Relaxed structures: Fd-3m Ge(110) on Pbam PbZrO3(001)

3 cells of Ge(110) on 1 of PbZrO3(001), with [001] along [100]; the film is strained by +3.9% and −1.7% in the plane and −0.9% along its normal. The learned potential PET-MAD placed the film on the substrate, for up to three pairs of terminations. DFT then relaxed up to 6 Å on each side of the interface, with the rest of the substrate held and the rest of the film rigid, and the same atoms of each slab alone.

The strained slab of Fd-3m Ge(110) alone (Ge66H6), relaxed in r2SCAN+rVV10:
72
Lattice="5.8805 0 0 0 11.8044 0 0 0 34.56" pbc="T T F"
Ge 3.493 1.843 6.672
Ge 3.493 5.778 6.673
Ge 3.493 9.713 6.672
Ge 4.728 3.81 7.435
Ge 4.728 7.745 7.435
Ge 4.728 11.68 7.434
Ge 2.233 1.843 8.857
Ge 0.777 3.81 8.886
Ge 2.233 5.778 8.857
Ge 0.777 7.745 8.886
Ge 2.233 9.712 8.857
Ge 0.777 11.68 8.886
Ge 3.656 1.842 10.866
Ge 5.131 3.809 10.872
Ge 3.656 5.777 10.866
Ge 5.131 7.744 10.872
Ge 3.656 9.712 10.866
Ge 5.131 11.679 10.872
Ge 2.202 1.84 12.858
Ge 0.728 3.808 12.857
Ge 2.202 5.775 12.858
Ge 0.728 7.742 12.857
Ge 2.202 9.71 12.858
Ge 0.728 11.677 12.857
Ge 3.668 1.84 14.84
Ge 5.143 3.808 14.84
Ge 3.668 5.775 14.84
Ge 5.143 7.742 14.84
Ge 3.668 9.71 14.84
Ge 5.143 11.677 14.84
Ge 2.202 1.84 16.822
Ge 0.728 3.808 16.822
Ge 2.202 5.775 16.822
Ge 0.728 7.742 16.822
Ge 2.202 9.71 16.822
Ge 0.728 11.677 16.822
Ge 3.668 1.84 18.804
Ge 5.143 3.808 18.804
Ge 3.668 5.775 18.804
Ge 5.143 7.742 18.804
Ge 3.668 9.71 18.804
Ge 5.143 11.677 18.804
Ge 2.202 1.84 20.787
Ge 0.728 3.808 20.787
Ge 2.202 5.775 20.787
Ge 0.728 7.742 20.787
Ge 2.202 9.71 20.787
Ge 0.728 11.677 20.787
Ge 3.667 1.842 22.767
Ge 5.145 3.809 22.767
Ge 3.667 5.777 22.767
Ge 5.145 7.744 22.767
Ge 3.667 9.712 22.767
Ge 5.145 11.679 22.767
Ge 2.2 1.843 24.747
Ge 0.734 3.811 24.746
Ge 2.2 5.777 24.747
Ge 0.734 7.745 24.746
Ge 2.2 9.712 24.747
Ge 0.734 11.68 24.746
Ge 3.699 1.846 26.677
Ge 5.116 3.814 26.677
Ge 3.699 5.781 26.677
Ge 5.116 7.749 26.677
Ge 3.699 9.716 26.677
Ge 5.116 11.684 26.677
H 2.844 1.845 27.959
H 0.093 3.812 27.957
H 2.844 5.78 27.959
H 0.093 7.747 27.957
H 2.844 9.714 27.959
H 0.093 11.682 27.957

The interface (Ge66H6O72Pb24Zr24), relaxed in r2SCAN+rVV10:
192
Lattice="5.8805 0 0 0 11.8044 0 0 0 60.48" pbc="T T F"
Pb 1.123 1.361 7.163
Pb 4.069 4.543 7.171
Pb 1.805 7.257 7.179
Pb 4.75 10.448 7.178
O 4.814 0.945 7.302
O 1.878 4.953 7.303
O 3.997 6.843 7.304
O 1.06 10.867 7.304
O 0.334 2.697 8.983
O 3.272 3.201 8.982
O 2.614 8.608 8.983
O 5.556 9.095 8.978
Zr 4.384 1.483 9.269
Zr 1.443 4.419 9.269
O 5.875 5.896 9.337
Zr 4.435 7.383 9.268
Zr 1.496 10.324 9.269
O 2.944 11.802 9.339
O 2.935 5.903 9.807
O 5.878 11.8 9.808
Pb 1.174 1.439 11.343
O 4.551 1.85 11.331
O 1.608 4.05 11.331
Pb 4.113 4.468 11.344
Pb 1.763 7.347 11.345
O 4.275 7.749 11.331
O 1.337 9.956 11.331
Pb 4.701 10.369 11.346
O 0 0 12.995
O 2.94 5.902 12.995
O 2.94 0 13.202
O 0 5.902 13.202
Zr 4.36 1.469 13.383
Zr 1.42 4.433 13.383
Zr 4.46 7.371 13.383
Zr 1.52 10.335 13.383
O 0.182 2.816 13.648
O 3.122 3.086 13.648
O 2.759 8.718 13.648
O 5.699 8.989 13.648
O 4.705 1.11 15.434
Pb 1.231 1.52 15.434
Pb 4.172 4.382 15.434
O 1.764 4.792 15.434
O 4.116 7.013 15.434
Pb 1.709 7.422 15.434
Pb 4.649 10.284 15.434
O 1.176 10.694 15.434
O 0.182 2.816 17.22
O 3.122 3.086 17.22
O 2.759 8.718 17.22
O 5.699 8.989 17.22
Zr 4.36 1.469 17.485
Zr 1.42 4.433 17.485
Zr 4.46 7.371 17.485
Zr 1.52 10.335 17.485
O 2.94 0 17.666
O 0 5.902 17.666
O 0 0 17.873
O 2.94 5.902 17.873
Pb 1.189 1.45 19.531
O 4.562 1.858 19.531
O 1.622 4.045 19.531
Pb 4.129 4.452 19.531
Pb 1.752 7.352 19.531
O 4.259 7.76 19.531
O 1.319 9.947 19.531
Pb 4.692 10.354 19.531
O 0 0 21.188
O 2.94 5.902 21.188
O 2.94 0 21.395
O 0 5.902 21.395
Zr 4.36 1.469 21.576
Zr 1.42 4.433 21.576
Zr 4.46 7.371 21.576
Zr 1.52 10.335 21.576
O 0.182 2.816 21.841
O 3.122 3.086 21.841
O 2.759 8.718 21.841
O 5.699 8.989 21.841
O 4.705 1.11 23.627
Pb 1.231 1.52 23.627
Pb 4.172 4.382 23.627
O 1.764 4.792 23.627
O 4.116 7.013 23.627
Pb 1.709 7.422 23.627
Pb 4.649 10.284 23.627
O 1.176 10.694 23.627
O 0.142 2.861 25.309
O 2.799 8.764 25.308
O 3.076 3.057 25.455
O 5.745 8.957 25.456
Zr 4.405 1.499 25.675
Zr 1.423 4.444 25.667
Zr 4.415 7.4 25.675
Zr 1.518 10.345 25.667
O 5.787 5.874 25.858
O 3.031 11.778 25.858
O 0.092 0.049 26.059
O 2.846 5.952 26.058
Pb 1.304 1.428 27.688
O 4.715 1.907 27.75
O 1.204 4.035 27.721
Pb 1.636 7.333 27.692
O 1.736 9.932 27.719
Pb 4.372 4.529 27.753
O 4.102 7.803 27.751
Pb 4.45 10.431 27.753
O 5.708 5.828 29.288
O 3.109 11.733 29.282
O 0.126 0.089 29.359
O 2.812 5.992 29.375
O 3.01 3.059 29.621
O 5.814 8.957 29.614
Zr 4.326 1.53 29.719
Zr 1.486 4.48 29.661
Zr 4.495 7.433 29.72
Zr 1.454 10.384 29.66
O 0.07 2.879 30.53
O 2.875 8.786 30.529
Ge 2.529 0.96 32.124
Ge 0.424 6.874 32.12
Ge 0.835 2.761 32.253
Ge 2.115 8.676 32.257
Ge 1.93 4.968 32.521
Ge 0.991 10.871 32.494
Ge 5.116 2.881 34.171
Ge 3.668 4.881 34.221
Ge 3.716 8.785 34.17
Ge 5.165 10.784 34.224
Ge 3.649 0.915 34.292
Ge 5.183 6.819 34.291
Ge 2.189 0.92 36.244
Ge 0.72 2.902 36.179
Ge 2.221 4.847 36.236
Ge 0.763 6.821 36.243
Ge 2.234 8.804 36.179
Ge 0.732 10.749 36.235
Ge 3.68 0.924 38.207
Ge 5.154 2.892 38.207
Ge 3.68 4.859 38.207
Ge 5.154 6.826 38.207
Ge 3.68 8.794 38.207
Ge 5.154 10.761 38.207
Ge 2.214 0.924 40.189
Ge 0.739 2.891 40.189
Ge 2.214 4.859 40.189
Ge 0.739 6.826 40.189
Ge 2.214 8.794 40.189
Ge 0.739 10.761 40.189
Ge 3.68 0.924 42.172
Ge 5.154 2.892 42.172
Ge 3.68 4.859 42.172
Ge 5.154 6.826 42.172
Ge 3.68 8.794 42.172
Ge 5.154 10.761 42.172
Ge 2.214 0.924 44.154
Ge 0.739 2.891 44.154
Ge 2.214 4.859 44.154
Ge 0.739 6.826 44.154
Ge 2.214 8.794 44.154
Ge 0.739 10.761 44.154
Ge 3.68 0.924 46.136
Ge 5.154 2.892 46.136
Ge 3.68 4.859 46.136
Ge 5.154 6.826 46.136
Ge 3.68 8.794 46.136
Ge 5.154 10.761 46.136
Ge 2.217 0.926 48.117
Ge 0.739 2.894 48.116
Ge 2.217 4.861 48.117
Ge 0.739 6.828 48.116
Ge 2.217 8.796 48.117
Ge 0.739 10.763 48.116
Ge 3.686 0.927 50.095
Ge 5.152 2.894 50.097
Ge 3.686 4.862 50.095
Ge 5.152 6.829 50.097
Ge 3.686 8.797 50.095
Ge 5.152 10.764 50.097
Ge 2.188 0.93 52.027
Ge 0.771 2.897 52.027
Ge 2.188 4.865 52.027
Ge 0.771 6.832 52.027
Ge 2.188 8.8 52.027
Ge 0.771 10.767 52.027
H 3.045 0.929 53.306
H 5.796 2.896 53.308
H 3.045 4.863 53.306
H 5.796 6.831 53.308
H 3.045 8.798 53.306
H 5.796 10.766 53.308

The interface (Ge66H6O72Pb24Zr24), relaxed in r2SCAN+rVV10:
192
Lattice="5.8805 0 0 0 11.8044 0 0 0 60.48" pbc="T T F"
O 0.055 2.835 7.215
O 2.994 3.064 7.216
O 2.888 8.742 7.213
O 5.832 8.959 7.202
O 2.938 0.002 7.489
Zr 4.312 1.585 7.516
Zr 1.372 4.317 7.518
O 5.872 5.895 7.495
Zr 4.505 7.492 7.516
Zr 1.564 10.216 7.519
O 2.937 5.903 7.799
O 0.001 11.802 7.799
Pb 1.255 1.322 9.315
Pb 4.201 4.589 9.311
Pb 1.68 7.224 9.323
Pb 4.617 10.495 9.33
O 4.401 1.775 9.456
O 1.453 4.12 9.457
O 4.426 7.681 9.457
O 1.484 10.019 9.458
O 0.002 0 11.054
O 2.937 5.905 11.05
O 5.878 5.901 11.392
O 2.945 11.802 11.39
Zr 4.368 1.481 11.533
Zr 1.427 4.426 11.532
Zr 4.452 7.381 11.532
Zr 1.513 10.328 11.532
O 0.182 2.816 11.789
O 3.122 3.086 11.789
O 2.759 8.718 11.789
O 5.699 8.989 11.789
O 4.705 1.11 13.575
Pb 1.231 1.52 13.575
Pb 4.172 4.382 13.575
O 1.764 4.792 13.575
O 4.116 7.013 13.575
Pb 1.709 7.422 13.575
Pb 4.649 10.284 13.575
O 1.176 10.694 13.575
O 0.182 2.816 15.361
O 3.122 3.086 15.361
O 2.759 8.718 15.361
O 5.699 8.989 15.361
Zr 4.36 1.469 15.626
Zr 1.42 4.433 15.626
Zr 4.46 7.371 15.626
Zr 1.52 10.335 15.626
O 2.94 0 15.807
O 0 5.902 15.807
O 0 0 16.014
O 2.94 5.902 16.014
Pb 1.189 1.45 17.672
O 4.562 1.858 17.672
O 1.622 4.045 17.672
Pb 4.129 4.452 17.672
Pb 1.752 7.352 17.672
O 4.259 7.76 17.672
O 1.319 9.947 17.672
Pb 4.692 10.354 17.672
O 0 0 19.329
O 2.94 5.902 19.329
O 2.94 0 19.536
O 0 5.902 19.536
Zr 4.36 1.469 19.717
Zr 1.42 4.433 19.717
Zr 4.46 7.371 19.717
Zr 1.52 10.335 19.717
O 0.182 2.816 19.982
O 3.122 3.086 19.982
O 2.759 8.718 19.982
O 5.699 8.989 19.982
O 4.705 1.11 21.768
Pb 1.231 1.52 21.768
Pb 4.172 4.382 21.768
O 1.764 4.792 21.768
O 4.116 7.013 21.768
Pb 1.709 7.422 21.768
Pb 4.649 10.284 21.768
O 1.176 10.694 21.768
O 0.182 2.816 23.554
O 3.122 3.086 23.554
O 2.759 8.718 23.554
O 5.699 8.989 23.554
Zr 4.36 1.469 23.819
Zr 1.42 4.433 23.819
Zr 4.46 7.371 23.819
Zr 1.52 10.335 23.819
O 2.94 0 24
O 0 5.902 24
O 0 0 24.207
O 2.94 5.902 24.207
Pb 1.19 1.46 25.813
O 4.584 1.94 25.817
O 1.299 9.865 25.817
Pb 4.692 10.344 25.813
O 1.609 4.131 25.914
Pb 4.166 4.475 25.866
Pb 1.716 7.333 25.869
O 4.273 7.672 25.913
O 0 -0.001 27.297
O 2.939 0.002 27.566
O 2.942 5.901 27.681
O 5.879 5.897 27.822
Zr 4.352 1.445 27.855
Zr 1.53 10.36 27.857
Zr 1.496 4.412 27.981
Zr 4.388 7.392 27.981
O 0.071 2.93 28.167
O 3.123 3.084 28.194
O 2.762 8.719 28.192
O 5.822 8.862 28.16
Pb 4.601 4.325 29.7
Pb 1.283 7.481 29.704
O 4.789 0.935 29.762
O 1.091 10.876 29.761
Pb 1.176 1.318 29.975
Pb 4.694 10.489 29.958
O 1.531 4.663 30.197
O 4.355 7.138 30.196
Ge 2.268 4.813 31.901
Ge 3.618 6.988 31.9
Ge 3.855 2.886 32.083
Ge 2.032 8.916 32.086
Ge 2.421 1.032 32.596
Ge 3.489 10.76 32.572
Ge 0.775 4.948 33.95
Ge 5.109 6.851 33.951
Ge 5.134 3.044 34.138
Ge 0.751 8.754 34.137
Ge 0.633 1.036 34.215
Ge 5.249 10.759 34.221
Ge 2.178 4.943 36.022
Ge 3.709 6.855 36.023
Ge 2.233 1 36.099
Ge 3.671 2.996 36.098
Ge 2.215 8.802 36.097
Ge 3.654 10.797 36.103
Ge 0.742 0.981 38.063
Ge 5.147 2.948 38.063
Ge 0.742 4.915 38.063
Ge 5.147 6.883 38.063
Ge 0.742 8.85 38.063
Ge 5.147 10.818 38.063
Ge 2.207 0.981 40.045
Ge 3.682 2.948 40.045
Ge 2.207 4.915 40.045
Ge 3.682 6.883 40.045
Ge 2.207 8.85 40.045
Ge 3.682 10.818 40.045
Ge 0.742 0.981 42.027
Ge 5.147 2.948 42.027
Ge 0.742 4.915 42.027
Ge 5.147 6.883 42.027
Ge 0.742 8.85 42.027
Ge 5.147 10.818 42.027
Ge 2.207 0.981 44.01
Ge 3.682 2.948 44.01
Ge 2.207 4.915 44.01
Ge 3.682 6.883 44.01
Ge 2.207 8.85 44.01
Ge 3.682 10.818 44.01
Ge 0.742 0.981 45.992
Ge 5.147 2.948 45.992
Ge 0.742 4.915 45.992
Ge 5.147 6.883 45.992
Ge 0.742 8.85 45.992
Ge 5.147 10.818 45.992
Ge 2.207 0.983 47.972
Ge 3.685 2.95 47.973
Ge 2.207 4.918 47.972
Ge 3.685 6.885 47.973
Ge 2.207 8.852 47.972
Ge 3.685 10.819 47.973
Ge 0.739 0.983 49.952
Ge 5.154 2.951 49.951
Ge 0.739 4.918 49.952
Ge 5.154 6.886 49.951
Ge 0.739 8.853 49.952
Ge 5.154 10.821 49.951
Ge 2.239 0.987 51.883
Ge 3.656 2.954 51.883
Ge 2.239 4.921 51.883
Ge 3.656 6.889 51.883
Ge 2.239 8.856 51.883
Ge 3.656 10.824 51.883
H 1.384 0.985 53.164
H 4.513 2.953 53.162
H 1.384 4.92 53.164
H 4.513 6.887 53.162
H 1.384 8.855 53.164
H 4.513 10.822 53.162
